Relaxed surfaces of Y2PdAu3 (P4mm)

Miller indices refer to the conventional cell with roughly a = 3.6 Å, c = 8.8 Å. A slab's termination, or an adsorbate's site, needn't be the most stable one. Unless it was free, the lattice is the bulk crystal's, which may come from another functional.

A (110) slab (15 Au, 5 Pd and 10 Y atoms), relaxed in LDA:
30
Lattice="5.116 0 0 0 8.8031 0 0 0 25.532" pbc="T T F"
Y 0 0.033 7.567
Y 2.558 4.374 7.621
Au 0 5.832 7.713
Au 2.558 7.353 7.725
Au 2.558 1.47 7.751
Pd 0 2.949 7.895
Y 2.558 0.039 10.21
Au 0 1.453 10.206
Pd 2.558 2.99 10.171
Y 0 4.37 10.239
Au 2.558 5.833 10.202
Au 0 7.374 10.166
Y 0 0.023 12.766
Au 2.558 1.486 12.766
Pd 0 2.925 12.766
Y 2.558 4.356 12.766
Au 0 5.864 12.766
Au 2.558 7.329 12.766
Y 2.558 0.039 15.322
Au 0 1.453 15.326
Y 0 4.37 15.293
Au 2.558 5.833 15.33
Pd 2.558 2.99 15.361
Au 0 7.374 15.366
Pd 0 2.949 17.637
Au 2.558 1.47 17.781
Au 0 5.832 17.819
Au 2.558 7.353 17.807
Y 2.558 4.374 17.911
Y 0 0.033 17.965

A (111) slab (15 Au, 5 Pd and 10 Y atoms), relaxed in LDA with the first 12 atoms held:
30
Lattice="5.116 0 0 2.558 9.1672 0 0 0 27.1672" pbc="T T F"
Pd 2.558 0.684 11.336
Y 5.116 2.048 11.732
Au 2.558 3.479 12.148
Au 5.116 4.906 12.563
Y 2.558 6.349 12.982
Au 5.116 7.744 13.387
Pd 2.558 9.138 13.792
Y 2.558 1.334 14.189
Au 5.116 2.765 14.604
Au 2.558 4.192 15.019
Y 5.116 5.635 15.438
Au 2.558 7.03 15.844
Au 5.116 6.294 7.927
Y 2.558 7.78 8.073
Au 5.116 9.128 8.548
Pd 5.114 1.278 9.081
Y 2.555 2.741 9.241
Au 5.112 4.095 9.587
Au 2.557 5.595 10.016
Y 5.115 7.03 10.56
Au 2.557 8.401 10.926
Pd 5.119 8.474 16.285
Y 5.118 0.672 16.572
Au 2.56 2.106 17.117
Au 5.121 3.572 17.559
Y 2.562 4.943 17.976
Au 5.12 6.368 18.213
Pd 2.562 7.8 18.48
Y 5.118 9.105 19.045
Au 5.117 1.369 19.238

A (001) slab (6 Au, 2 Pd and 4 Y atoms), relaxed in LDA with the first 6 atoms held:
12
Lattice="3.6176 0 0 0 3.6176 0 0 0 31.4197" pbc="T T F"
Pd 0 0 12.056
Y 1.809 1.809 13.476
Au 0 0 14.967
Au 1.809 1.809 16.453
Y 0 0 17.955
Au 1.809 1.809 19.408
Au 1.809 1.809 7.67
Y 0 0 9.127
Au 1.809 1.809 10.619
Pd 0 0 20.827
Y 1.809 1.809 22.286
Au 0 0 23.736

A (112) slab (15 Au, 5 Pd and 10 Y atoms), relaxed in LDA with the first 10 atoms held:
30
Lattice="5.116 0 0 0 10.1818 0 0 0 25.6315" pbc="T T F"
Au 2.558 1.204 11.326
Au 2.558 6.33 11.347
Au 0 2.489 12.073
Pd 0 7.584 12.076
Y 2.558 3.788 12.828
Y 2.558 8.812 12.789
Au 0 10.101 13.538
Au 0 5.044 13.558
Au 2.558 1.204 14.285
Pd 2.558 6.299 14.287
Au 0 4.984 7.909
Pd 0 10.075 7.999
Y 2.558 1.113 8.397
Y 2.558 6.406 8.406
Au 0 2.463 9.025
Au 0 7.609 9.108
Au 2.558 3.769 9.759
Pd 2.558 8.841 9.885
Y 0 5.058 10.641
Y 0 10.095 10.635
Y 0 2.487 14.99
Y 0 7.572 14.951
Au 2.558 3.741 15.805
Au 2.558 8.822 15.825
Pd 0 5.081 16.393
Au 0 10.143 16.59
Y 2.558 1.221 17.249
Y 2.558 6.226 17.179
Au 0 2.679 17.711
Au 0 7.603 17.706
